Relaxed structures: P4/mmm Ba2Nb5O9(001) on Ia-3 Gd2O3(110)

9 cells of Ba2Nb5O9(001) on 2 of Gd2O3(110), with [120] along [1-1-1]; the film is strained by +5.0% and −1.0% in the plane and −1.1% along its normal. The learned potential PET-MAD placed the film on the substrate, for up to three pairs of terminations. DFT then relaxed up to 6 Å on each side of the interface, with the rest of the substrate held and the rest of the film rigid, and the same atoms of each slab alone.

The strained slab of P4/mmm Ba2Nb5O9(001) alone (18 Ba, 45 Nb and 81 O atoms), relaxed in r2SCAN+rVV10:
144
Lattice="9.281 0 0 3.0936 17.5004 0 0 0 24" pbc="T T F"
O 6.549 0.523 6.979
O 9.298 1.498 6.98
O 2.767 2.468 6.979
O 5.517 3.443 6.98
O 8.267 4.412 6.979
O 1.735 5.386 6.98
O 4.487 6.356 6.979
O 7.235 7.331 6.98
O 9.985 8.301 6.979
O 3.455 9.276 6.98
O 6.205 10.245 6.979
O 8.954 11.22 6.979
O 2.424 12.19 6.979
O 5.173 13.164 6.98
O 7.924 14.134 6.979
O 10.673 15.108 6.98
O 4.142 16.079 6.979
O 6.892 17.054 6.98
Nb 1.908 0.527 7.085
Nb 7.41 2.473 7.086
Nb 3.629 4.417 7.085
Nb 9.127 6.36 7.085
Nb 5.348 8.305 7.086
Nb 10.847 10.25 7.085
Nb 7.065 12.194 7.085
Nb 3.285 14.139 7.086
Nb 8.785 16.084 7.084
Nb 6.547 0.523 9.009
Nb 9.3 1.495 9.011
Nb 2.766 2.47 9.009
Nb 5.518 3.44 9.011
Nb 8.266 4.414 9.01
Nb 1.738 5.384 9.01
Nb 4.485 6.357 9.009
Nb 7.237 7.329 9.011
Nb 9.985 8.303 9.009
Nb 3.455 9.274 9.01
Nb 6.204 10.248 9.009
Nb 8.956 11.218 9.01
Nb 2.422 12.19 9.009
Nb 5.175 13.162 9.011
Nb 7.922 14.137 9.008
Nb 10.674 15.107 9.011
Nb 4.141 16.081 9.009
Nb 6.894 17.05 9.01
O 4.658 1.496 9.082
O 0.877 3.441 9.082
O 6.377 5.385 9.083
O 2.595 7.33 9.082
O 8.095 9.275 9.082
O 4.314 11.219 9.083
O 9.814 13.163 9.082
O 6.033 15.108 9.082
O 11.533 17.052 9.083
Nb 1.908 0.524 11.011
Nb 7.408 2.469 11.011
Nb 3.627 4.413 11.011
Nb 9.127 6.358 11.011
Nb 5.345 8.302 11.011
Nb 10.845 10.247 11.011
Nb 7.064 12.191 11.011
Nb 3.283 14.136 11.011
Nb 8.783 16.08 11.011
O 6.549 0.524 11.149
O 9.298 1.497 11.147
O 2.768 2.468 11.149
O 5.517 3.442 11.147
O 8.267 4.413 11.149
O 1.736 5.386 11.148
O 4.486 6.357 11.149
O 7.236 7.331 11.147
O 9.986 8.302 11.149
O 3.455 9.276 11.147
O 6.205 10.246 11.149
O 8.955 11.22 11.148
O 2.424 12.191 11.149
O 5.173 13.164 11.147
O 7.923 14.136 11.149
O 10.673 15.109 11.147
O 4.143 16.08 11.149
O 6.892 17.053 11.147
Ba 4.658 1.5 12.981
Ba 0.877 3.445 12.981
Ba 6.377 5.389 12.981
Ba 2.596 7.334 12.981
Ba 8.096 9.278 12.981
Ba 4.315 11.223 12.981
Ba 9.815 13.167 12.981
Ba 6.033 15.112 12.981
Ba 11.533 17.056 12.981
O 1.906 0.52 13.13
O 7.406 2.465 13.13
O 3.625 4.409 13.13
O 9.125 6.354 13.13
O 5.344 8.298 13.13
O 10.844 10.242 13.13
O 7.063 12.187 13.13
O 3.281 14.131 13.13
O 8.781 16.076 13.13
Nb 1.91 0.525 15.094
O 6.548 0.521 15.104
O 9.302 1.499 15.104
O 2.767 2.465 15.104
Nb 7.41 2.469 15.094
O 5.521 3.444 15.104
Nb 3.628 4.414 15.094
O 8.267 4.41 15.104
O 1.74 5.388 15.104
O 4.486 6.354 15.104
Nb 9.128 6.358 15.094
O 7.239 7.333 15.104
Nb 5.347 8.303 15.094
O 9.986 8.299 15.104
O 3.458 9.277 15.104
O 6.205 10.243 15.104
Nb 10.847 10.247 15.094
O 8.958 11.222 15.104
O 2.423 12.188 15.104
Nb 7.066 12.192 15.094
O 5.177 13.166 15.104
Nb 3.285 14.136 15.094
O 7.923 14.132 15.104
O 10.677 15.111 15.104
O 4.142 16.076 15.104
Nb 8.785 16.081 15.094
O 6.896 17.055 15.104
Ba 4.662 1.502 16.862
Ba 0.881 3.447 16.862
Ba 6.381 5.391 16.862
Ba 2.6 7.336 16.862
Ba 8.1 9.28 16.862
Ba 4.319 11.225 16.862
Ba 9.819 13.169 16.862
Ba 6.037 15.114 16.862
Ba 11.537 17.058 16.862
O 1.903 0.515 17.042
O 7.403 2.46 17.042
O 3.622 4.404 17.042
O 9.121 6.349 17.042
O 5.34 8.293 17.042
O 10.84 10.238 17.042
O 7.059 12.182 17.042
O 3.278 14.127 17.042
O 8.778 16.071 17.042

The interface (18 Ba, 80 Gd, 45 Nb and 201 O atoms), relaxed in r2SCAN+rVV10:
344
Lattice="9.281 0 0 3.0936 17.5004 0 0 0 43.2" pbc="T T F"
O 3.855 2.333 6.921
O 0.875 4.303 6.855
O 10.042 11.083 6.921
O 7.063 13.053 6.855
Gd 4.344 0.209 7.054
O 6.716 5.975 7.086
O 2.48 7.079 7.135
Gd 10.531 8.959 7.054
O 3.622 14.725 7.086
O 8.668 15.829 7.135
Gd 1.564 2.264 7.229
Gd 4.66 6.597 7.244
Gd 7.751 11.014 7.229
Gd 10.847 15.347 7.244
O 8.636 2.017 7.426
Gd 8.044 4.229 7.391
O 5.543 10.767 7.426
Gd 4.95 12.979 7.391
O 2.286 0.023 7.456
O 8.473 8.773 7.456
Gd 1.751 5.41 8.549
Gd 7.938 14.16 8.549
O 5.322 0.85 8.837
O 4.087 5.288 8.826
Gd 7.532 7.345 8.839
O 5.312 7.934 8.762
O 2.228 9.601 8.837
O 10.274 14.038 8.826
Gd 4.438 16.096 8.839
O 11.499 16.684 8.762
Gd 4.469 3.035 8.93
Gd 10.656 11.785 8.93
O 2.132 3.162 9.13
O 6.683 3.417 9.06
O 8.815 5.474 9.074
O 8.32 11.912 9.13
O 3.59 12.168 9.06
O 5.721 14.224 9.074
Gd 7.563 1.28 9.161
Gd 4.469 10.03 9.161
O 8.542 8.64 10.473
O 5.448 17.39 10.473
O 2.097 6.539 10.553
Gd 4.433 6.729 10.599
O 8.285 15.289 10.553
Gd 10.62 15.48 10.599
O 8.81 2.337 10.731
O 5.716 11.087 10.731
Gd 4.632 0 10.824
Gd 7.743 4.38 10.812
Gd 10.819 8.751 10.824
Gd 4.649 13.13 10.812
O 6.663 6.421 10.872
O 3.569 15.171 10.872
Gd 1.75 2.035 11.038
O 4.095 2.215 11.047
Gd 7.938 10.786 11.038
O 10.282 10.966 11.047
O 6.93 0.077 11.13
O 3.837 8.827 11.13
Gd 7.928 7.519 12.412
Gd 4.835 16.269 12.412
O 6.676 3.268 12.484
O 4.104 5.64 12.497
O 3.582 12.018 12.484
O 10.291 14.39 12.497
Gd 7.928 1.368 12.65
O 8.792 5.319 12.578
Gd 1.741 5.743 12.65
Gd 4.835 10.118 12.65
O 5.699 14.069 12.578
Gd 7.928 14.493 12.65
O 2.083 3.5 12.722
O 8.271 12.25 12.722
O 0.856 0.821 12.816
O 10.137 7.937 12.803
O 7.043 9.571 12.816
O 7.043 16.687 12.803
Gd 4.447 3.418 12.887
Gd 10.634 12.169 12.887
O 3.95 8.743 14.225
O 10.137 17.493 14.225
Gd 7.54 4.512 14.307
O 6.926 6.802 14.319
Gd 4.447 13.262 14.307
O 3.833 15.552 14.319
O 3.833 1.873 14.45
O 10.02 10.623 14.45
Gd 1.547 2.188 14.544
Gd 4.641 6.563 14.544
Gd 7.734 10.938 14.544
Gd 10.828 15.313 14.544
O 8.542 2.502 14.639
O 5.448 11.252 14.639
O 2.355 6.324 14.769
Gd 1.741 8.613 14.782
O 8.542 15.074 14.769
Gd 7.928 17.363 14.782
O 5.331 4.383 14.864
O 11.519 13.133 14.864
Gd 7.928 0.957 16.201
Gd 4.835 9.707 16.201
O 2.238 3.554 16.273
O 8.425 5.189 16.285
O 8.425 12.304 16.273
O 5.331 13.939 16.285
O 1.01 0.875 16.367
Gd 4.447 3.007 16.439
Gd 7.54 7.382 16.439
O 7.197 9.626 16.367
Gd 10.634 11.757 16.439
Gd 4.447 16.132 16.439
O 9.77 7.807 16.511
O 6.676 16.557 16.511
O 5.699 1.107 16.605
O 5.177 7.485 16.592
O 2.605 9.857 16.605
O 11.364 16.235 16.592
Gd 1.353 5.606 16.676
Gd 7.54 14.356 16.676
O 5.448 4.3 18.014
O 2.355 13.05 18.014
O 8.271 2.14 18.108
Gd 1.353 2.325 18.096
O 5.177 10.891 18.108
Gd 7.54 11.075 18.096
O 2.605 6.7 18.239
O 8.792 15.45 18.239
Gd 4.641 0 18.333
Gd 7.734 4.375 18.333
Gd 1.547 8.75 18.333
Gd 4.641 13.125 18.333
O 3.582 2.05 18.428
O 9.77 10.8 18.428
Gd 4.835 6.426 18.571
O 7.197 6.61 18.558
Gd 11.022 15.176 18.571
O 4.104 15.36 18.558
O 10.02 4.45 18.653
O 6.926 13.201 18.653
O 1.084 1.239 20.043
Gd 4.913 3.149 19.973
O 7.097 9.942 20.012
Gd 10.965 11.904 20.048
O 5.786 0.952 20.103
O 9.694 7.604 20.051
O 6.734 16.419 20.06
Gd 8.018 1.368 20.231
Gd 1.764 5.749 20.233
O 2.519 9.674 20.218
Gd 4.729 10.103 20.205
Gd 7.955 14.521 20.163
O 5.121 7.86 20.287
O 7.123 3.577 20.396
O 3.944 5.176 20.381
Gd 7.44 7.754 20.443
O 3.9 12.32 20.436
O 10.163 13.97 20.424
Gd 4.492 16.544 20.418
O 11.415 16.61 20.362
O 6.909 13.059 21.636
O 9.774 11.081 21.843
Gd 4.689 0.197 21.922
O 4.074 2.446 21.928
O 1.023 4.38 21.859
Gd 10.429 8.807 21.862
O 6.845 6.22 22.049
Gd 1.797 2.262 22.081
Gd 7.472 10.845 22.056
O 3.933 15.008 22.073
O 8.611 15.631 22.148
Gd 4.568 6.546 22.176
O 8.782 2 22.288
O 2.339 6.915 22.251
Gd 10.872 15.274 22.319
O 2.456 0.058 22.375
Gd 8.079 4.316 22.359
O 5.217 10.604 22.374
O 8.227 8.726 22.476
Gd 4.657 12.857 22.551
Gd 7.859 13.917 23.385
O 10.082 13.713 23.72
O 5.792 0.876 23.84
Gd 4.75 16.173 23.75
Gd 1.826 5.246 23.889
O 4.147 5.21 23.912
Gd 7.369 7.359 23.943
O 5.184 7.941 23.909
Gd 4.822 3.105 24.039
O 10.931 9.354 23.996
Gd 10.082 11.528 24.015
O 3.194 11.881 23.987
O 11.897 16.689 23.96
Gd 7.961 1.289 24.14
O 2.286 3.03 24.126
O 7.049 3.427 24.074
O 8.887 5.737 24.055
Gd 3.79 9.716 24.099
O 7.816 11.767 24.051
O 5.863 14.373 24.12
O 7.23 7.452 26.243
O 8.879 1.495 26.28
O 5.076 3.241 26.333
O 1.716 5.498 26.252
Ba 4.417 6.526 26.324
O 3.6 9.505 26.307
Ba 8.086 4.528 26.351
Ba 6.295 10.584 26.418
O 9.268 11.222 26.377
O 6.481 16.996 26.418
Ba 10.024 8.467 26.452
Ba 2.452 12.496 26.549
O 10.473 15.213 26.536
Ba 6.047 0.488 26.617
Ba 2.406 2.51 26.605
O 5.09 13.056 26.554
Ba 7.536 14.298 26.603
Ba 3.626 16.259 26.719
O 9.883 3.573 28.248
O 6.187 5.441 28.161
O 9.034 6.487 28.246
O 2.527 7.435 28.221
O 8.037 9.353 28.248
O 7.137 2.559 28.292
Nb 5.276 3.558 28.308
O 3.443 4.51 28.321
Nb 1.587 5.518 28.28
Nb 7.148 7.481 28.281
O 5.311 8.439 28.283
Nb 8.927 11.316 28.338
O 7.051 12.239 28.306
O 1.582 0.588 28.367
O 4.344 1.531 28.39
Nb 8.944 1.629 28.363
Nb 3.422 9.412 28.362
O 10.857 10.304 28.375
O 9.657 13.238 28.401
Nb 4.979 13.282 28.431
O 3.133 14.198 28.43
O 5.76 15.171 28.421
Nb 10.336 15.179 28.416
O 8.481 16.103 28.389
Nb 6.54 17.145 28.39
O 11.183 17.214 28.415
O 4.214 11.282 28.451
O 5.332 3.534 30.248
O 1.579 5.491 30.231
O 7.118 7.377 30.221
O 9.062 1.649 30.276
O 3.378 9.276 30.282
O 8.874 11.229 30.277
O 6.645 17.112 30.32
Ba 8.098 4.519 30.422
Ba 4.333 6.447 30.416
Ba 9.856 8.381 30.441
O 5.077 13.174 30.357
O 10.483 15.194 30.352
Ba 6.329 0.61 30.485
Ba 2.577 2.565 30.461
Ba 6.086 10.333 30.453
Ba 2.271 12.257 30.496
Ba 7.739 14.2 30.519
Ba 3.929 16.161 30.52
O 1.744 0.595 32.282
O 4.495 1.565 32.284
O 7.244 2.539 32.282
O 0.714 3.51 32.284
O 3.463 4.484 32.282
O 6.214 5.454 32.284
O 8.963 6.428 32.282
O 2.433 7.399 32.284
O 5.182 8.372 32.282
O 7.933 9.343 32.284
O 10.682 10.317 32.282
O 4.152 11.288 32.284
O 6.9 12.261 32.282
O 9.651 13.232 32.284
O 3.119 14.206 32.282
O 5.87 15.177 32.284
O 8.619 16.15 32.282
O 11.37 17.121 32.284
Nb 9.138 1.566 32.416
Nb 5.356 3.511 32.416
Nb 1.575 5.455 32.416
Nb 7.075 7.4 32.416
Nb 3.294 9.344 32.416
Nb 8.794 11.289 32.416
Nb 5.013 13.233 32.416
Nb 10.513 15.178 32.416
Nb 6.731 17.122 32.416
O 6.387 0.592 34.338
O 2.606 2.536 34.338
O 8.106 4.481 34.338
O 4.325 6.425 34.338
O 9.825 8.37 34.338
O 6.044 10.314 34.338
O 2.262 12.258 34.338
O 7.762 14.203 34.338
O 3.981 16.147 34.338
Nb 1.744 0.594 34.431
Nb 4.494 1.559 34.432
Nb 7.244 2.538 34.431
Nb 0.713 3.504 34.432
Nb 3.463 4.483 34.431
Nb 6.212 5.448 34.432
Nb 8.963 6.427 34.431
Nb 2.431 7.393 34.432
Nb 5.182 8.372 34.431
Nb 7.931 9.337 34.432
Nb 10.682 10.316 34.431
Nb 4.15 11.282 34.432
Nb 6.9 12.261 34.431
Nb 9.65 13.226 34.432
Nb 3.119 14.205 34.431
Nb 5.869 15.171 34.432
Nb 8.619 16.15 34.431
Nb 11.368 17.115 34.432
Nb 9.142 1.571 36.35
Nb 5.361 3.516 36.35
Nb 1.58 5.46 36.35
Nb 7.08 7.405 36.35
Nb 3.299 9.349 36.35
Nb 8.799 11.294 36.35
Nb 5.018 13.238 36.35
Nb 10.517 15.183 36.35
Nb 6.736 17.127 36.35
O 1.743 0.594 36.47
O 4.493 1.562 36.471
O 7.243 2.539 36.47
O 0.712 3.507 36.471
O 3.462 4.483 36.47
O 6.212 5.451 36.471
O 8.961 6.428 36.47
O 2.431 7.396 36.471
O 5.18 8.372 36.47
O 7.931 9.34 36.471
O 10.68 10.316 36.47
O 4.15 11.285 36.471
O 6.899 12.261 36.47
O 9.649 13.229 36.471
O 3.118 14.206 36.47
O 5.868 15.174 36.471
O 8.617 16.15 36.47
O 11.368 17.118 36.471

The strained slab of P4/mmm Ba2Nb5O9(001) alone (18 Ba, 45 Nb and 81 O atoms), relaxed in r2SCAN+rVV10:
144
Lattice="9.281 0 0 3.0936 17.5004 0 0 0 24" pbc="T T F"
O 9.148 1.584 6.976
O 5.356 3.56 6.977
O 1.566 5.532 6.977
O 7.091 7.405 6.977
O 3.295 9.387 6.976
O 8.778 11.376 6.977
O 5.022 13.251 6.977
O 10.515 15.212 6.977
O 6.721 17.199 6.976
Ba 6.381 0.648 7.111
Ba 2.608 2.57 7.111
Ba 8.091 4.559 7.111
Ba 4.32 6.475 7.112
Ba 9.83 8.394 7.111
Ba 6.029 10.395 7.11
Ba 2.255 12.32 7.111
Ba 7.768 14.229 7.111
Ba 3.97 16.219 7.111
O 1.745 0.641 8.903
O 4.497 1.615 8.896
Nb 9.132 1.62 8.907
O 7.247 2.59 8.887
O 0.712 3.56 8.882
Nb 5.352 3.56 8.909
O 3.461 4.527 8.888
Nb 1.571 5.5 8.909
O 6.207 5.505 8.901
O 8.965 6.474 8.906
O 2.435 7.447 8.898
Nb 7.068 7.454 8.908
O 5.187 8.423 8.885
Nb 3.289 9.394 8.906
O 7.931 9.393 8.876
O 10.678 10.361 8.884
O 4.144 11.339 8.896
Nb 8.792 11.333 8.908
O 6.9 12.309 8.906
Nb 5.008 13.286 8.909
O 9.653 13.281 8.902
O 3.124 14.257 8.89
O 5.869 15.226 8.882
Nb 10.508 15.228 8.909
O 8.618 16.194 8.885
Nb 6.728 17.167 8.907
O 11.363 17.17 8.894
O 9.134 1.617 10.866
O 5.355 3.557 10.868
O 1.576 5.498 10.868
O 7.073 7.453 10.867
O 3.293 9.392 10.866
O 8.794 11.33 10.867
O 5.01 13.285 10.868
O 10.512 15.227 10.868
O 6.732 17.166 10.867
Ba 2.605 2.583 11.05
Ba 8.102 4.532 11.05
Ba 4.323 6.474 11.05
Ba 2.26 12.308 11.05
Ba 7.761 14.249 11.05
Ba 6.385 0.641 11.05
Ba 9.824 8.416 11.05
Ba 6.04 10.366 11.05
Ba 3.978 16.199 11.05
O 1.743 0.641 12.859
O 4.494 1.612 12.86
O 7.243 2.586 12.859
O 0.713 3.556 12.86
O 3.462 4.53 12.859
O 6.213 5.501 12.86
O 8.961 6.474 12.859
O 2.431 7.445 12.86
O 5.18 8.419 12.859
O 7.931 9.39 12.86
O 10.68 10.363 12.859
O 4.15 11.334 12.86
O 6.899 12.308 12.859
O 9.65 13.279 12.86
O 3.118 14.252 12.859
O 5.869 15.223 12.86
O 8.618 16.197 12.859
O 11.369 17.168 12.86
Nb 9.136 1.613 12.992
Nb 5.355 3.557 12.992
Nb 1.574 5.502 12.992
Nb 7.074 7.446 12.992
Nb 3.293 9.391 12.992
Nb 8.793 11.335 12.992
Nb 5.012 13.28 12.992
Nb 10.511 15.224 12.992
Nb 6.73 17.169 12.992
O 6.386 0.638 14.915
O 2.605 2.583 14.915
O 8.105 4.527 14.915
O 4.324 6.472 14.915
O 9.823 8.416 14.915
O 6.042 10.36 14.915
O 2.261 12.305 14.915
O 7.761 14.249 14.915
O 3.98 16.194 14.915
Nb 1.743 0.64 15.007
Nb 4.492 1.606 15.009
Nb 7.243 2.585 15.007
Nb 0.711 3.55 15.009
Nb 3.462 4.529 15.007
Nb 6.211 5.495 15.009
Nb 8.962 6.474 15.007
Nb 2.43 7.439 15.009
Nb 5.181 8.418 15.007
Nb 7.93 9.384 15.009
Nb 10.68 10.363 15.007
Nb 4.149 11.328 15.009
Nb 6.899 12.307 15.007
Nb 9.648 13.273 15.009
Nb 3.118 14.252 15.007
Nb 5.867 15.217 15.009
Nb 8.618 16.196 15.007
Nb 11.367 17.162 15.009
Nb 9.141 1.618 16.926
Nb 5.36 3.562 16.926
Nb 1.579 5.507 16.926
Nb 7.079 7.451 16.926
Nb 3.297 9.396 16.926
Nb 8.797 11.34 16.926
Nb 5.016 13.285 16.926
Nb 10.516 15.229 16.926
Nb 6.735 17.174 16.926
O 1.742 0.641 17.047
O 4.492 1.609 17.048
O 7.241 2.585 17.047
O 0.711 3.553 17.048
O 3.46 4.53 17.047
O 6.211 5.498 17.048
O 8.96 6.474 17.047
O 2.43 7.442 17.048
O 5.179 8.419 17.047
O 7.929 9.387 17.048
O 10.679 10.363 17.047
O 4.148 11.331 17.048
O 6.897 12.307 17.047
O 9.648 13.276 17.048
O 3.116 14.252 17.047
O 5.867 15.22 17.048
O 8.616 16.197 17.047
O 11.367 17.165 17.048
